Relaxed point defects in Sc3Cu2Ga (Fd-3m)

Each is one defect in a periodic cell, named by the atoms that it adds and removes. Nearby atoms may have rearranged, and its site needn't be the most stable one. Unless it was free, the lattice is the bulk crystal's, which may come from another functional.

One interstitial N atom (Cu8Ga4NSc12), relaxed in r2SCAN with the lattice free:
25
Lattice="-5.9525 -0.0259 5.9525 0 5.9266 5.9266 -5.9266 0 -5.9266" pbc="T T T"
Ga -8.897 -0.011 -2.907
Sc -4.46 1.463 -2.061
Sc -7.442 2.178 -1.398
Ga -2.957 2.966 0.043
Ga -5.934 -0.011 0.056
N -8.897 2.953 0.056
Cu -3.474 0.525 0.559
Cu -5.398 2.449 0.559
Sc -7.442 4.407 0.831
Sc -8.122 1.498 1.511
Sc -0.854 1.463 1.545
Sc -4.46 5.069 1.545
Cu -5.423 0.5 2.509
Cu -3.474 2.449 2.484
Ga -5.934 2.953 3.019
Cu -6.444 5.406 3.53
Cu -8.393 3.456 3.555
Sc -7.407 0.836 4.493
Sc -11.013 4.442 4.493
Sc -3.745 4.407 4.528
Sc -4.425 1.498 5.208
Cu -6.469 3.456 5.479
Cu -8.393 5.38 5.479
Sc -4.425 3.728 7.437
Sc -7.407 4.442 8.099
